Relaxed structures: amorphous Ni50Y50

A learned potential made each cell by melting and quenching, and DFT then relaxed it at 0 K.

A cell of the glass, with its volume free (Ni50Y50), relaxed in r2SCAN:
100
Lattice="12.69 0 0 0 12.69 0 0 0 12.69" pbc="T T T"
Y 4.853 9.658 0.048
Y 6.871 2.485 0.215
Ni 11.01 2.608 0.351
Ni 2.268 1.056 0.823
Ni 2.919 7.994 0.907
Y 10.326 11.659 0.966
Ni 4.694 4.374 1.124
Ni 7.796 9.735 1.198
Ni 2.577 5.618 1.305
Ni 10.969 6.415 1.292
Y 1.726 10.772 1.25
Ni 9.188 1.535 1.54
Ni 4.109 12.263 1.649
Ni 4.533 1.9 1.833
Ni 2.336 3.17 1.845
Y 6.914 12.129 1.86
Ni 6.793 4.849 2.141
Y 8.499 7.242 2.113
Y 5.182 7.087 2.249
Y 12.393 1.527 2.336
Y 11.673 8.846 2.471
Y 9.706 4.026 2.564
Y 0.315 5.103 2.8
Ni 9.214 10.26 3.076
Ni 9.286 0.008 3.29
Ni 7.014 9.316 3.449
Y 6.968 2.385 3.465
Y 2.261 7.771 3.529
Y 4.361 10.405 3.478
Y 3.881 4.225 3.739
Ni 10.612 6.53 3.772
Ni 1.235 10.408 3.81
Ni 5.227 0.312 3.861
Y 2.604 0.639 3.869
Ni 1.311 3.035 4.117
Ni 11.688 3.26 4.417
Y 11.39 11.272 4.818
Y 6.975 5.675 4.953
Ni 4.265 6.649 5.058
Y 7.519 11.706 5.193
Y 9.829 1.617 5.286
Y 9.224 8.559 5.316
Ni 2.044 5.493 5.411
Y 12.513 7.357 5.699
Ni 7.742 3.357 5.932
Ni 2.603 3.01 6.013
Y 10.183 4.906 5.989
Y 5.705 8.856 5.986
Ni 4.648 11.709 5.997
Ni 0.275 4.171 6.154
Y 5.041 1.875 6.287
Y 1.877 10.279 6.312
Y 0.317 1.537 6.492
Ni 4.077 4.812 6.638
Ni 11.4 9.493 7.04
Ni 9.642 11.973 6.955
Ni 5.701 6.499 7.182
Ni 6.073 4.028 7.444
Ni 7.863 7.528 7.446
Y 2.955 7.18 7.617
Ni 0.34 5.823 7.741
Ni 3.991 10.191 7.903
Ni 10.755 1.113 8.145
Y 8.156 1.948 8.166
Ni 0.521 8.423 8.185
Y 6.195 11.807 8.408
Y 2.825 0.178 8.543
Y 2.209 3.942 8.561
Y 9.124 9.663 8.584
Y 11.97 11.543 8.56
Y 7.92 5.306 8.786
Y 11.496 3.602 8.919
Y 11.019 6.997 8.998
Ni 4.863 5.477 9.086
Ni 0.402 1.495 9.291
Ni 8.964 12.22 9.251
Y 5.816 8.209 9.509
Ni 1.138 6.629 9.848
Y 5.239 2.96 9.917
Ni 11.912 9.29 10.092
Ni 4.493 10.696 10.147
Ni 8.377 7.428 10.329
Y 2.066 9.43 10.284
Ni 7.024 0.893 10.518
Ni 2.407 1.996 10.546
Ni 7.965 3.367 10.655
Ni 10.517 11.129 10.935
Y 9.841 1.281 11.079
Y 3.338 5.873 11.417
Y 7.614 11.043 11.371
Y 0.456 0.207 11.615
Y 4.312 0.235 11.754
Y 9.905 4.93 11.933
Y 6.553 5.661 11.985
Y 9.987 8.581 12.077
Y 0.819 3.595 12.201
Ni 7.194 8.227 12.209
Ni 12.286 10.143 12.265
Ni 3.638 2.875 12.384
Y 0.455 7.279 12.446

A cell of the glass, with its volume free (Ni50Y50), relaxed in r2SCAN:
100
Lattice="12.6625 0 0 0 12.6625 0 0 0 12.6625" pbc="T T T"
Y 1.685 0.843 0.2
Y 0.959 7.888 0.31
Ni 3.528 7.233 0.61
Ni 4.338 0.112 0.767
Y 9.538 1.347 0.858
Ni 11.602 5.09 0.867
Ni 0.454 10.599 0.943
Ni 11.881 0.018 1.047
Y 5.546 5.268 1.144
Y 1.935 4.537 1.228
Y 3.392 10.15 1.361
Ni 3.752 2.365 1.584
Y 6.333 1.871 1.73
Y 7.792 8.841 1.886
Ni 5.342 7.934 2.08
Ni 5.831 11.544 2.19
Y 9.144 5.208 2.584
Y 11.909 2.947 2.854
Y 11.131 9.998 2.903
Ni 1.095 9.234 2.983
Ni 10.74 0.33 3.125
Ni 2.031 2.402 3.066
Y 0.955 12.305 3.147
Ni 8.686 2.381 3.218
Y 12.19 6.567 3.325
Y 3.093 7.248 3.329
Ni 6.845 4.053 3.376
Y 8.126 12.38 3.613
Ni 9.48 7.764 3.773
Ni 1.672 4.703 4.036
Y 4.197 0.325 4.062
Y 4.251 3.822 4.321
Y 5.382 9.803 4.259
Ni 2.746 10.46 4.312
Ni 6.393 1.877 4.61
Y 6.64 6.62 4.555
Ni 10.28 1.898 4.916
Ni 10.817 4.325 4.952
Ni 0.406 10.342 5.132
Ni 11.591 8.486 5.2
Y 1.28 2.223 5.673
Ni 3.176 6.07 5.709
Ni 1.869 12.235 5.67
Y 11.353 12.32 5.705
Y 8.191 3.397 5.799
Y 8.661 9.596 5.759
Ni 4.733 7.909 6.075
Y 9.853 6.554 6.192
Y 1.892 8.42 6.164
Y 0.368 5.382 6.302
Ni 4.045 11.037 6.379
Ni 11.563 2.803 6.702
Ni 5.389 2.922 6.68
Y 6.986 0.16 6.871
Ni 3.048 4.013 6.906
Ni 6.143 9.906 6.861
Ni 7.12 7.776 7.231
Ni 9.607 1.452 7.339
Ni 7.876 5.373 7.552
Ni 9.562 11.727 7.591
Y 5.211 5.748 7.703
Y 11.497 9.489 7.705
Y 3.783 1.213 7.898
Y 1.909 11.211 7.985
Ni 2.347 6.329 8.112
Ni 5.212 11.498 8.441
Y 10.257 3.976 8.637
Y 4.404 8.882 8.649
Y 12.204 0.832 8.732
Y 6.815 3.072 8.997
Y 1.337 3.722 8.968
Ni 4.152 3.813 9.088
Y 7.871 10.165 9.15
Ni 1.819 8.635 9.168
Y 12.459 6.933 9.608
Ni 10.707 11.252 9.619
Y 8.386 6.807 9.731
Ni 6.238 0.334 9.895
Y 9.086 0.735 10.016
Ni 1.951 0.992 10.123
Ni 10.429 8.935 10.319
Ni 5.935 5.178 10.813
Y 3.168 5.983 10.778
Y 3.825 11.633 10.802
Y 0.455 10.526 10.877
Ni 10.794 5.29 10.996
Ni 2.998 8.903 11.248
Ni 11.56 0.229 11.358
Ni 1.958 3.22 11.399
Y 4.542 2.419 11.459
Ni 7.24 1.671 11.735
Ni 0.523 5.293 11.652
Ni 8.238 9.02 11.7
Y 11.931 2.918 11.753
Y 5.667 8.157 11.807
Y 8.408 4.18 11.977
Y 6.784 11.654 12.342
Y 10.22 10.792 12.38
Ni 7.65 6.619 12.583
Y 10.339 7.351 12.649

A cell of the glass, with its volume free (Ni50Y50), relaxed in r2SCAN:
100
Lattice="12.6786 0 0 0 12.6786 0 0 0 12.6786" pbc="T T T"
Ni 12.257 12.221 0.055
Ni 0.313 3.17 0.346
Ni 1.637 5.076 0.265
Y 4.286 5.246 0.858
Ni 5.36 11.674 1.038
Y 5.284 1.802 1.176
Y 7.986 10.67 1.228
Y 2.563 12.179 1.203
Ni 10.087 12.524 1.234
Ni 2.497 2.414 1.318
Y 7.613 7.228 1.307
Y 1.48 7.527 1.596
Y 11.503 10.009 1.634
Ni 11.067 3.612 1.729
Y 4.496 9.329 1.978
Ni 9.017 4.683 2.117
Y 12.437 1.209 2.242
Y 8.607 2.002 2.182
Ni 6.624 4.504 2.297
Ni 1.491 10 2.511
Y 10.983 6.467 2.736
Y 1.323 4.151 2.852
Ni 4.072 3.675 3.045
Ni 6.889 9.071 3.385
Ni 3.328 11.204 3.772
Y 6.077 12.014 3.779
Ni 12.336 8.617 3.966
Y 3.009 1.334 4.146
Y 9.932 12.258 4.128
Y 4.81 6.338 4.158
Y 9.344 8.97 4.27
Y 6.121 3.111 4.507
Y 10.822 3.297 4.586
Y 8.243 5.588 4.631
Y 0.521 11.448 4.684
Y 2.464 8.851 4.936
Ni 5.163 9.572 4.861
Ni 0.786 2.349 5.212
Y 0.554 6.153 5.434
Ni 10.689 6.885 5.386
Ni 6.883 7.889 5.428
Ni 11.653 0.963 5.725
Ni 5.126 1.217 6.099
Y 8.038 1.3 6.266
Y 3.391 3.889 6.384
Ni 3.14 6.581 6.353
Ni 6.108 5.451 6.474
Y 4.061 11.486 6.508
Ni 10.309 4.915 6.623
Y 7.466 10.47 6.69
Y 11.632 9.177 6.76
Ni 8.177 4.044 7.161
Ni 1.498 10.466 7.173
Ni 6.054 3.025 7.318
Ni 10.121 2.533 7.379
Y 5.08 8.112 7.427
Y 8.784 7.207 7.466
Y 1.015 0.394 7.702
Y 12.67 3.526 7.662
Ni 11.802 6.461 7.723
Ni 1.603 5.539 7.862
Y 10.513 12.258 7.906
Ni 6.139 0.089 8.081
Ni 3.883 6.004 8.537
Y 1.598 8.004 8.623
Ni 9.539 9.768 8.596
Ni 5.742 10.442 8.85
Ni 0.025 10.418 9.076
Ni 7.992 11.573 9.071
Y 4.405 1.866 9.186
Y 6.437 5.142 9.17
Ni 11.309 1.787 9.387
Y 10.057 4.612 9.372
Y 8.099 1.724 9.526
Y 3.188 11.154 9.608
Ni 12.671 5.79 9.777
Y 11.141 8.087 10.103
Ni 12.259 12.394 10.263
Y 2.407 4.684 10.397
Y 7.605 8.781 10.453
Ni 12.394 3.576 10.597
Y 4.085 7.818 11.033
Y 6.216 11.979 11.137
Y 1.342 1.363 11.243
Ni 5.125 4.485 11.212
Ni 8.907 6.516 11.184
Y 10.018 11.233 11.184
Ni 6.038 2.196 11.366
Ni 1.208 7.105 11.473
Ni 3.901 0.393 11.646
Y 1.005 9.957 11.711
Ni 6.312 6.571 11.753
Ni 3.627 2.788 11.915
Y 10.673 1.903 12.011
Ni 3.854 10.53 12.078
Y 7.73 4.18 12.318
Ni 8.03 0.949 12.416
Y 11.543 5.581 12.369
Ni 9.752 8.477 12.514
Ni 5.976 9.28 12.47

A cell of the glass, with its volume free (Ni50Y50), relaxed in r2SCAN:
100
Lattice="12.646 0 0 0 12.646 0 0 0 12.646" pbc="T T T"
Y 1.365 3.89 0.023
Y 2.754 0.656 0.171
Y 1.489 7.897 0.372
Ni 0.168 1.266 0.594
Ni 6.08 6.772 0.639
Ni 11.396 4.683 0.695
Y 9.038 3.19 0.801
Y 9.101 6.488 0.812
Ni 0.75 11.067 0.839
Ni 3.848 3 0.882
Ni 11.597 7.301 0.881
Ni 7.35 8.778 1.039
Ni 9.715 9.232 1.205
Y 10.642 12.325 1.171
Ni 5.08 12.629 1.511
Ni 3.832 7.173 1.637
Y 6.045 4.306 1.933
Y 3.382 10.401 1.965
Ni 6.184 10.645 1.989
Ni 1.806 2.503 2.292
Y 7.335 0.805 2.602
Y 11.825 2.773 2.787
Y 11.975 9.456 2.807
Ni 10.161 4.96 2.966
Y 0.006 5.945 2.992
Y 3.203 4.845 3.244
Ni 7.841 5.654 3.184
Y 5.937 7.98 3.187
Y 0.845 12.555 3.193
Y 8.664 10.353 3.312
Y 4.019 1.523 3.452
Ni 9.92 0.83 3.681
Y 2.446 8.054 4.215
Ni 5.769 3.32 4.494
Y 8.698 3.299 4.543
Y 9.541 7.227 4.475
Ni 1.494 3.036 4.622
Ni 2.672 10.939 4.585
Y 5.515 11.135 4.646
Ni 11.086 11.725 4.565
Ni 12.287 7.706 5.197
Ni 1.669 5.46 5.482
Y 6.264 5.725 5.515
Ni 10.302 9.71 5.539
Ni 5.954 1.272 5.6
Ni 7.755 9.562 5.77
Y 12.004 1.411 6.074
Y 11.608 5.013 6.132
Ni 3.656 6.779 6.149
Ni 5.728 8.34 6.14
Y 0.36 10.355 6.147
Y 8.459 12.545 6.053
Y 2.741 0.384 6.426
Y 3.803 3.762 6.511
Ni 7.015 3.238 6.653
Ni 8.692 5.079 6.746
Ni 1.402 7.712 6.836
Ni 1.104 3.341 6.884
Y 3.571 9.716 6.925
Ni 10.945 11.885 7.13
Ni 5.233 12.208 7.107
Ni 9.268 10.258 7.548
Y 8.131 7.585 7.657
Y 11.291 8.076 7.971
Y 9.54 2.769 8.159
Ni 1.003 11.958 8.325
Y 1.569 5.549 8.434
Y 5.921 1.663 8.578
Ni 10.188 5.425 8.576
Y 4.523 7.025 8.641
Y 6.606 10.415 8.586
Ni 12.031 3.674 8.677
Ni 11.79 0.89 8.799
Ni 11.581 10.559 8.989
Ni 4.135 4.122 9.203
Y 7.04 4.679 9.234
Y 1.616 2.171 9.309
Y 1.524 9.107 9.556
Ni 9.129 9.355 9.649
Y 9.469 12.273 9.629
Y 3.695 11.93 9.713
Ni 9.611 6.976 10.217
Ni 8.204 2.287 10.445
Ni 6.682 12.537 10.43
Ni 2.342 6.75 10.743
Ni 9.294 4.574 10.797
Ni 3.741 2.534 10.887
Y 11.874 5.834 10.888
Y 7.378 7.681 11.031
Y 0.184 12.052 10.967
Y 11.172 2.414 11.179
Y 11.001 9.198 11.563
Y 4.355 5.255 11.77
Y 4.517 8.885 11.823
Ni 2.463 10.564 11.925
Y 5.982 1.824 12.104
Ni 7.226 4.875 12.067
Ni 5.011 11.56 12.052
Ni 8.705 0.811 12.183
Y 7.745 10.954 12.33

A cell of the glass, with its volume free (Ni50Y50), relaxed in r2SCAN:
100
Lattice="12.6421 0 0 0 12.6421 0 0 0 12.6421" pbc="T T T"
Y 2.368 10.096 0.071
Y 5.404 12.223 0.429
Y 10.323 9.942 0.627
Y 8.805 0.439 0.717
Ni 1.516 2.953 0.887
Ni 10.112 6.923 1.055
Y 0.204 7.413 1.074
Ni 7.501 10.396 1.05
Y 8.933 4.418 1.189
Ni 0.158 10.253 1.618
Y 3.212 1.447 2.228
Ni 2.416 8.284 2.155
Y 5.096 9.285 2.216
Y 12.428 0.529 2.256
Y 2.716 5.199 2.336
Ni 10.045 2.249 2.436
Y 12.074 4.148 2.378
Y 6.565 2.215 2.648
Y 6.037 5.728 2.727
Ni 7.005 12.113 2.719
Ni 8.911 10.811 2.943
Ni 10.669 6.261 3.284
Y 8.496 8.165 3.253
Ni 11.229 11.031 3.386
Ni 4.787 12.076 3.427
Ni 1.555 2.865 3.513
Y 2.068 10.924 3.502
Ni 4.395 3.687 3.804
Ni 0.592 6.164 3.818
Y 12.127 8.675 4.099
Y 9.31 0.435 4.374
Ni 5.862 8.024 4.441
Y 9.096 3.978 4.492
Ni 1.556 0.717 4.636
Ni 4.307 9.977 4.723
Y 2.832 7.703 4.826
Ni 6.714 1.005 5.118
Ni 4.644 5.84 5.109
Ni 9.775 10.062 5.074
Y 6.659 10.838 5.185
Y 4.06 1.35 5.271
Ni 11.818 4.991 5.337
Ni 7.328 6.326 5.287
Y 12.219 2.354 5.373
Y 2.24 4.41 5.654
Y 9.997 6.81 6.001
Ni 8.04 8.667 6.118
Y 12.323 11.681 6.078
Y 6.117 3.982 6.201
Ni 0.51 6.989 6.173
Ni 1.156 9.337 6.487
Ni 8.266 1.683 6.728
Y 3.092 11.187 6.853
Ni 1.93 1.244 6.975
Y 5.52 7.921 7.03
Ni 10.472 0.948 7.162
Ni 3.666 5.714 7.448
Y 9.002 11.134 7.457
Y 10.06 3.71 7.602
Ni 7.946 5.621 7.6
Y 11.625 8.843 7.955
Y 6.104 0.625 8.144
Ni 6.463 10.311 8.114
Y 0.315 5.446 8.313
Ni 7.473 3.323 8.415
Ni 10.248 6.182 8.655
Y 2.507 8.022 8.662
Y 0.02 1.686 8.805
Y 3.43 2.986 8.802
Y 8.278 8.065 8.873
Ni 11.03 11.942 8.862
Ni 2.729 0.282 9.058
Y 5.689 5.519 9.549
Y 0.738 11.046 9.698
Y 9.104 1.27 9.776
Ni 2.961 5.594 9.818
Y 4.542 10.793 10.011
Ni 6.138 2.74 10.144
Ni 11.374 4.031 10.096
Ni 5.796 8.363 10.054
Ni 10.38 9.965 10.145
Ni 4.519 0.99 10.573
Y 8.73 4.602 10.581
Y 7.856 10.819 10.822
Y 11.095 7.262 10.913
Ni 1.272 7.609 10.987
Ni 6.811 0.74 11.179
Ni 10.702 12.126 11.241
Y 1.153 4.699 11.525
Y 2.052 0.908 11.699
Ni 12.561 9.437 11.728
Y 3.941 7.171 12.004
Y 11.456 2.215 12.132
Y 4.53 3.422 12.218
Ni 5.629 9.572 12.183
Ni 7.362 2.741 12.275
Ni 11.186 5.031 12.441
Y 7.596 7.596 12.428
Ni 0.007 11.859 12.385
Ni 6.521 5.099 12.501

A cell of the glass, with its volume free (Ni50Y50), relaxed in r2SCAN:
100
Lattice="12.6629 0 0 0 12.6629 0 0 0 12.6629" pbc="T T T"
Ni 8.987 2.7 0.635
Y 7.548 5.084 0.647
Ni 5.106 0.831 0.803
Ni 12.59 5.484 0.843
Y 10.749 9.229 0.768
Y 6.668 11.055 0.85
Y 9.803 0.039 0.937
Y 5.589 7.903 1.128
Y 2.446 1.046 1.241
Ni 10.299 4.582 1.246
Ni 3.861 11.261 1.196
Ni 8.159 8.528 1.321
Ni 12.625 12.32 1.267
Y 12.032 2.483 1.382
Ni 4.578 5.337 1.355
Ni 3.052 8.904 1.565
Ni 7.415 1.117 1.904
Y 2.078 4.571 2.299
Y 5.665 3.045 2.522
Ni 9.032 10.376 2.494
Y 0.535 7.67 2.648
Ni 6.287 5.938 2.948
Ni 11.8 5.032 3.016
Y 9.155 6.576 3
Ni 4.668 9.957 3.054
Y 9.208 3.115 3.374
Y 2.075 10.805 3.355
Ni 0.887 0.912 3.454
Y 5.059 0.04 3.639
Ni 11.142 1.139 3.629
Y 11.637 11.245 3.64
Ni 10.47 8.778 3.656
Ni 2.949 2.445 3.802
Ni 4.238 4.595 3.9
Y 3.809 7.312 3.902
Y 7.084 9.014 4.115
Y 8.536 12.446 4.093
Ni 1.219 5.729 4.724
Y 12.601 3.159 4.885
Ni 12.643 9.11 4.951
Y 11.375 6.574 5.334
Ni 4.726 2.65 5.454
Y 6.369 5.425 5.487
Ni 10.053 1.741 5.636
Y 2.388 0.874 5.837
Ni 12.182 0.624 5.957
Ni 8.655 7.169 5.961
Y 4.375 10.279 5.976
Ni 6.949 11.35 6.007
Y 7.107 1.744 6.167
Y 9.721 9.744 6.157
Y 3.076 4.472 6.348
Ni 4.969 0.169 6.56
Ni 4.58 7.601 6.731
Y 1.85 7.657 6.661
Y 9.391 3.958 7.114
Y 0.476 10.956 7.145
Ni 12.037 8.413 7.242
Ni 11.539 2.474 7.628
Y 9.969 0.151 7.834
Ni 6.523 3.816 7.77
Ni 7.538 6.057 7.826
Y 6.878 8.697 7.852
Y 0.268 4.956 8.031
Ni 3.28 12.081 8.166
Y 9.954 7.157 8.544
Y 4.539 2.103 8.569
Ni 10.894 9.963 8.607
Y 6.653 11.96 8.685
Y 0.933 1.323 8.931
Ni 7.773 1.871 9.025
Y 4.87 5.916 8.977
Ni 2.265 6.342 9.251
Y 3.594 9.357 9.283
Ni 2.647 3.927 9.402
Ni 10.804 4.465 9.411
Ni 8.755 10.25 9.468
Ni 1.577 11.193 9.767
Y 0.306 8.365 9.892
Y 7.782 4.512 10.083
Ni 8.85 12.517 10.44
Y 10.407 2.227 10.742
Ni 10.385 8.908 10.736
Ni 6.188 10.254 10.717
Y 11.512 11.563 10.785
Ni 5.244 7.999 10.866
Ni 2.391 1.932 11.003
Y 3.95 12.302 11.088
Y 7.836 8.114 11.229
Y 0.764 4.117 11.28
Y 7.11 1.403 11.74
Ni 5.579 5.897 11.734
Y 10.688 6.12 11.717
Ni 0.279 1.102 11.863
Y 4.302 3.509 11.891
Ni 8.858 10.636 11.866
Y 2.797 6.932 12.123
Ni 4.185 9.693 12.058
Ni 0.198 7.678 12.551
Y 1.446 10.38 12.569
